Relaxed crystal structures

Cs2IrOCl5 (Cmcm), relaxed in r2SCAN+rVV10:
{"group": "Cmcm", "cell": {"a": 7.089, "b": 16.288, "c": 8.529}, "sites": [["Cs", "4c", 0, 0.0316, 0.25], ["Cs", "4c", 0, 0.7253, 0.25], ["Ir", "4c", 0, 0.3897, 0.25], ["O", "4c", 0, 0.4989, 0.25], ["Cl", "4c", 0, 0.2419, 0.25], ["Cl", "16h", 0.2349, 0.3832, 0.0555]]}

IrO3 (Pnma), relaxed in r2SCAN+rVV10:
{"group": "Pnma", "cell": {"a": 5.005, "b": 7.048, "c": 4.816}, "sites": [["Ir", "4b", 0, 0, 0.5], ["O", "4c", 0.4672, 0.25, 0.1473], ["O", "8d", 0.3318, 0.0712, 0.6603]]}

CsIrCl5 (P2/c), relaxed in r2SCAN+rVV10:
{"group": "P2/c", "cell": {"a": 6.881, "b": 6.175, "c": 8.534, "beta": 97.35}, "sites": [["Cs", "2f", 0.5, 0.3592, 0.25], ["Ir", "2a", 0, 0, 0], ["Cl", "2e", 0, 0.1696, 0.25], ["Cl", "4g", 0.1447, 0.3137, 0.9256], ["Cl", "4g", 0.3094, 0.8575, 0.0785]]}

CsIrO4 (Ima2), relaxed in r2SCAN+rVV10:
{"group": "Ima2", "cell": {"a": 6.361, "b": 13.981, "c": 5.092}, "sites": [["Cs", "4b", 0.25, 0.6253, 0.05], ["Ir", "4b", 0.25, 0.1234, 0.9777], ["O", "8c", 0.4814, 0.1842, 0.0637], ["O", "4b", 0.25, 0.004, 0.0873], ["O", "4b", 0.25, 0.1058, 0.6311]]}
